Relaxed surfaces of Sc3Pd2In3 (P-62m)

Miller indices refer to the conventional cell with roughly a = 7.5 Å, c = 3.4 Å. A slab's termination, or an adsorbate's site, needn't be the most stable one. Unless it was free, the lattice is the bulk crystal's, which may come from another functional.

A (10-10) slab (12 In, 8 Pd and 12 Sc atoms), relaxed in r2SCAN:
32
Lattice="3.3741 0 0 0 14.9039 0 0 0 27.8071" pbc="T T F"
In 1.687 9.262 7.483
Sc 0 11.815 7.773
In 1.687 6.538 8.905
In 1.687 14.127 8.89
Pd 1.687 3.81 9.607
Pd 1.687 11.179 9.706
Sc 0 1.596 10.124
Sc 0 8.928 10.202
Sc 0 5.19 11.197
Sc 0 12.764 11.268
Pd 1.687 0.025 11.725
Pd 1.687 7.374 11.74
In 1.687 2.828 12.354
In 1.687 10.267 12.419
Sc 0 0.616 13.904
In 1.687 5.436 13.904
Sc 0 8.026 13.904
In 1.687 12.98 13.904
In 1.687 10.267 15.388
In 1.687 2.828 15.453
Pd 1.687 0.025 16.082
Pd 1.687 7.374 16.068
Sc 0 12.764 16.539
Sc 0 5.19 16.61
Sc 0 8.928 17.605
Sc 0 1.596 17.683
Pd 1.687 11.179 18.102
Pd 1.687 3.81 18.201
In 1.687 6.538 18.902
In 1.687 14.127 18.917
Sc 0 11.815 20.034
In 1.687 9.262 20.324

A (10-10) slab with H added as an adsorbate (1 H, 24 In, 16 Pd and 24 Sc atoms), relaxed in r2SCAN with the first 48 atoms held:
65
Lattice="6.7483 0 0 0 14.9039 0 0 0 27.8071" pbc="T T F"
In 1.687 9.262 6.233
In 5.061 9.262 6.233
Sc 0 11.815 6.523
Sc 3.374 11.815 6.523
In 1.687 14.127 7.64
In 5.061 14.127 7.64
In 1.687 6.538 7.655
In 5.061 6.538 7.655
Pd 1.687 3.81 8.357
Pd 5.061 3.81 8.357
Pd 1.687 11.179 8.456
Pd 5.061 11.179 8.456
Sc 0 1.596 8.874
Sc 3.374 1.596 8.874
Sc 0 8.928 8.952
Sc 3.374 8.928 8.952
Sc 0 5.19 9.947
Sc 3.374 5.19 9.947
Sc 0 12.764 10.018
Sc 3.374 12.764 10.018
Pd 1.687 0.025 10.475
Pd 5.061 0.025 10.475
Pd 1.687 7.374 10.49
Pd 5.061 7.374 10.49
In 1.687 2.828 11.104
In 5.061 2.828 11.104
In 1.687 10.267 11.169
In 5.061 10.267 11.169
Sc 0 0.616 12.654
Sc 3.374 0.616 12.654
In 1.687 5.436 12.654
In 5.061 5.436 12.654
Sc 0 8.026 12.654
Sc 3.374 8.026 12.654
In 1.687 12.98 12.654
In 5.061 12.98 12.654
In 1.687 10.267 14.138
In 5.061 10.267 14.138
In 1.687 2.828 14.203
In 5.061 2.828 14.203
Pd 1.687 0.025 14.832
Pd 5.061 0.025 14.832
Pd 1.687 7.374 14.818
Pd 5.061 7.374 14.818
Sc 0 12.764 15.289
Sc 3.374 12.764 15.289
Sc 0 5.19 15.36
Sc 3.374 5.19 15.36
Sc 0.004 1.603 16.431
Sc 3.37 1.603 16.431
Sc 0.005 8.958 16.353
Sc 3.369 8.958 16.353
Pd 5.061 3.801 16.943
Pd 1.687 11.216 16.898
Pd 5.061 11.184 16.86
Pd 1.687 3.826 16.956
In 5.061 6.516 17.621
In 1.687 6.564 17.647
In 5.061 14.139 17.584
In 1.687 14.105 17.668
Sc 3.47 11.844 18.908
Sc 6.652 11.844 18.908
In 5.061 9.176 19.019
In 1.687 9.312 19.052
H 5.061 12.138 20.04

A (10-10) slab with H added as an adsorbate (1 H, 24 In, 16 Pd and 24 Sc atoms), relaxed in r2SCAN with the first 48 atoms held:
65
Lattice="6.7483 0 0 0 14.9039 0 0 0 27.8071" pbc="T T F"
In 1.687 9.262 6.233
In 5.061 9.262 6.233
Sc 0 11.815 6.523
Sc 3.374 11.815 6.523
In 1.687 14.127 7.64
In 5.061 14.127 7.64
In 1.687 6.538 7.655
In 5.061 6.538 7.655
Pd 1.687 3.81 8.357
Pd 5.061 3.81 8.357
Pd 1.687 11.179 8.456
Pd 5.061 11.179 8.456
Sc 0 1.596 8.874
Sc 3.374 1.596 8.874
Sc 0 8.928 8.952
Sc 3.374 8.928 8.952
Sc 0 5.19 9.947
Sc 3.374 5.19 9.947
Sc 0 12.764 10.018
Sc 3.374 12.764 10.018
Pd 1.687 0.025 10.475
Pd 5.061 0.025 10.475
Pd 1.687 7.374 10.49
Pd 5.061 7.374 10.49
In 1.687 2.828 11.104
In 5.061 2.828 11.104
In 1.687 10.267 11.169
In 5.061 10.267 11.169
Sc 0 0.616 12.654
Sc 3.374 0.616 12.654
In 1.687 5.436 12.654
In 5.061 5.436 12.654
Sc 0 8.026 12.654
Sc 3.374 8.026 12.654
In 1.687 12.98 12.654
In 5.061 12.98 12.654
In 1.687 10.267 14.138
In 5.061 10.267 14.138
In 1.687 2.828 14.203
In 5.061 2.828 14.203
Pd 1.687 0.025 14.832
Pd 5.061 0.025 14.832
Pd 1.687 7.374 14.818
Pd 5.061 7.374 14.818
Sc 0 12.764 15.289
Sc 3.374 12.764 15.289
Sc 0 5.19 15.36
Sc 3.374 5.19 15.36
Sc 0.001 8.902 16.352
Sc 3.373 8.902 16.352
Sc 0.029 1.575 16.475
Sc 3.345 1.575 16.475
Pd 1.686 11.14 16.848
Pd 5.061 3.804 16.942
Pd 5.06 11.171 16.852
Pd 1.688 3.775 16.971
In 1.687 6.491 17.62
In 5.062 6.525 17.649
In 1.687 14.042 17.648
H 1.687 2.081 17.665
In 5.061 14.096 17.672
Sc 0.002 11.76 18.793
Sc 3.37 11.761 18.793
In 1.686 9.228 19.076
In 5.06 9.229 19.072

A (10-10) slab with S added as an adsorbate (24 In, 16 Pd, 1 S and 24 Sc atoms), relaxed in r2SCAN with the first 48 atoms held:
65
Lattice="6.7483 0 0 0 14.9039 0 0 0 27.8071" pbc="T T F"
In 1.687 9.262 6.233
In 5.061 9.262 6.233
Sc 0 11.815 6.523
Sc 3.374 11.815 6.523
In 1.687 14.127 7.64
In 5.061 14.127 7.64
In 1.687 6.538 7.655
In 5.061 6.538 7.655
Pd 1.687 3.81 8.357
Pd 5.061 3.81 8.357
Pd 1.687 11.179 8.456
Pd 5.061 11.179 8.456
Sc 0 1.596 8.874
Sc 3.374 1.596 8.874
Sc 0 8.928 8.952
Sc 3.374 8.928 8.952
Sc 0 5.19 9.947
Sc 3.374 5.19 9.947
Sc 0 12.764 10.018
Sc 3.374 12.764 10.018
Pd 1.687 0.025 10.475
Pd 5.061 0.025 10.475
Pd 1.687 7.374 10.49
Pd 5.061 7.374 10.49
In 1.687 2.828 11.104
In 5.061 2.828 11.104
In 1.687 10.267 11.169
In 5.061 10.267 11.169
Sc 0 0.616 12.654
Sc 3.374 0.616 12.654
In 1.687 5.436 12.654
In 5.061 5.436 12.654
Sc 0 8.026 12.654
Sc 3.374 8.026 12.654
In 1.687 12.98 12.654
In 5.061 12.98 12.654
In 1.687 10.267 14.138
In 5.061 10.267 14.138
In 1.687 2.828 14.203
In 5.061 2.828 14.203
Pd 1.687 0.025 14.832
Pd 5.061 0.025 14.832
Pd 1.687 7.374 14.818
Pd 5.061 7.374 14.818
Sc 0 12.764 15.289
Sc 3.374 12.764 15.289
Sc 0 5.19 15.36
Sc 3.374 5.19 15.36
Sc 3.38 8.945 16.345
Sc 6.742 8.945 16.345
Sc 3.387 1.616 16.424
Sc 6.736 1.616 16.424
Pd 1.687 3.809 16.943
Pd 1.687 11.207 16.874
Pd 5.062 11.19 16.875
Pd 5.061 3.82 16.959
In 1.687 6.518 17.623
In 5.061 6.551 17.645
In 5.061 14.112 17.606
In 1.688 14.177 17.647
Sc 0.052 11.831 18.916
Sc 3.323 11.83 18.916
In 1.687 9.184 19.004
In 5.062 9.28 19.036
S 1.688 13.15 20.166

A (10-10) slab with S added as an adsorbate (24 In, 16 Pd, 1 S and 24 Sc atoms), relaxed in r2SCAN with the first 48 atoms held:
65
Lattice="6.7483 0 0 0 14.9039 0 0 0 27.8071" pbc="T T F"
In 1.687 9.262 6.233
In 5.061 9.262 6.233
Sc 0 11.815 6.523
Sc 3.374 11.815 6.523
In 1.687 14.127 7.64
In 5.061 14.127 7.64
In 1.687 6.538 7.655
In 5.061 6.538 7.655
Pd 1.687 3.81 8.357
Pd 5.061 3.81 8.357
Pd 1.687 11.179 8.456
Pd 5.061 11.179 8.456
Sc 0 1.596 8.874
Sc 3.374 1.596 8.874
Sc 0 8.928 8.952
Sc 3.374 8.928 8.952
Sc 0 5.19 9.947
Sc 3.374 5.19 9.947
Sc 0 12.764 10.018
Sc 3.374 12.764 10.018
Pd 1.687 0.025 10.475
Pd 5.061 0.025 10.475
Pd 1.687 7.374 10.49
Pd 5.061 7.374 10.49
In 1.687 2.828 11.104
In 5.061 2.828 11.104
In 1.687 10.267 11.169
In 5.061 10.267 11.169
Sc 0 0.616 12.654
Sc 3.374 0.616 12.654
In 1.687 5.436 12.654
In 5.061 5.436 12.654
Sc 0 8.026 12.654
Sc 3.374 8.026 12.654
In 1.687 12.98 12.654
In 5.061 12.98 12.654
In 1.687 10.267 14.138
In 5.061 10.267 14.138
In 1.687 2.828 14.203
In 5.061 2.828 14.203
Pd 1.687 0.025 14.832
Pd 5.061 0.025 14.832
Pd 1.687 7.374 14.818
Pd 5.061 7.374 14.818
Sc 0 12.764 15.289
Sc 3.374 12.764 15.289
Sc 0 5.19 15.36
Sc 3.374 5.19 15.36
Sc 3.38 1.59 16.43
Sc 6.742 1.59 16.43
Sc 3.383 8.962 16.355
Sc 6.739 8.962 16.355
Pd 1.687 3.77 16.947
Pd 5.061 3.808 16.949
Pd 1.687 11.183 16.878
Pd 5.061 11.231 16.859
In 5.061 6.544 17.624
In 1.687 14.117 17.599
In 1.687 6.447 17.652
In 5.061 14.118 17.671
Sc 0.043 11.826 18.928
Sc 3.331 11.826 18.928
In 1.687 9.181 18.978
In 5.061 9.264 18.974
S 1.687 11.265 20.677

A (10-10) slab with O added as an adsorbate (24 In, 1 O, 16 Pd and 24 Sc atoms), relaxed in r2SCAN with the first 48 atoms held:
65
Lattice="6.7483 0 0 0 14.9039 0 0 0 27.8071" pbc="T T F"
In 1.687 9.262 6.233
In 5.061 9.262 6.233
Sc 0 11.815 6.523
Sc 3.374 11.815 6.523
In 1.687 14.127 7.64
In 5.061 14.127 7.64
In 1.687 6.538 7.655
In 5.061 6.538 7.655
Pd 1.687 3.81 8.357
Pd 5.061 3.81 8.357
Pd 1.687 11.179 8.456
Pd 5.061 11.179 8.456
Sc 0 1.596 8.874
Sc 3.374 1.596 8.874
Sc 0 8.928 8.952
Sc 3.374 8.928 8.952
Sc 0 5.19 9.947
Sc 3.374 5.19 9.947
Sc 0 12.764 10.018
Sc 3.374 12.764 10.018
Pd 1.687 0.025 10.475
Pd 5.061 0.025 10.475
Pd 1.687 7.374 10.49
Pd 5.061 7.374 10.49
In 1.687 2.828 11.104
In 5.061 2.828 11.104
In 1.687 10.267 11.169
In 5.061 10.267 11.169
Sc 0 0.616 12.654
Sc 3.374 0.616 12.654
In 1.687 5.436 12.654
In 5.061 5.436 12.654
Sc 0 8.026 12.654
Sc 3.374 8.026 12.654
In 1.687 12.98 12.654
In 5.061 12.98 12.654
In 1.687 10.267 14.138
In 5.061 10.267 14.138
In 1.687 2.828 14.203
In 5.061 2.828 14.203
Pd 1.687 0.025 14.832
Pd 5.061 0.025 14.832
Pd 1.687 7.374 14.818
Pd 5.061 7.374 14.818
Sc 0 12.764 15.289
Sc 3.374 12.764 15.289
Sc 0 5.19 15.36
Sc 3.374 5.19 15.36
Sc 3.384 8.979 16.347
Sc 6.738 8.979 16.347
Sc 3.381 1.6 16.43
Sc 6.741 1.6 16.43
Pd 1.687 3.793 16.93
Pd 1.687 11.195 16.904
Pd 5.061 11.221 16.905
Pd 5.061 3.838 16.952
In 1.687 14.154 17.539
In 1.687 6.485 17.607
In 5.061 6.573 17.646
In 5.061 14.098 17.667
In 1.687 9.106 18.976
In 5.061 9.325 19.032
Sc 0.15 11.878 19.065
Sc 3.224 11.878 19.065
O 1.687 12.236 20.101
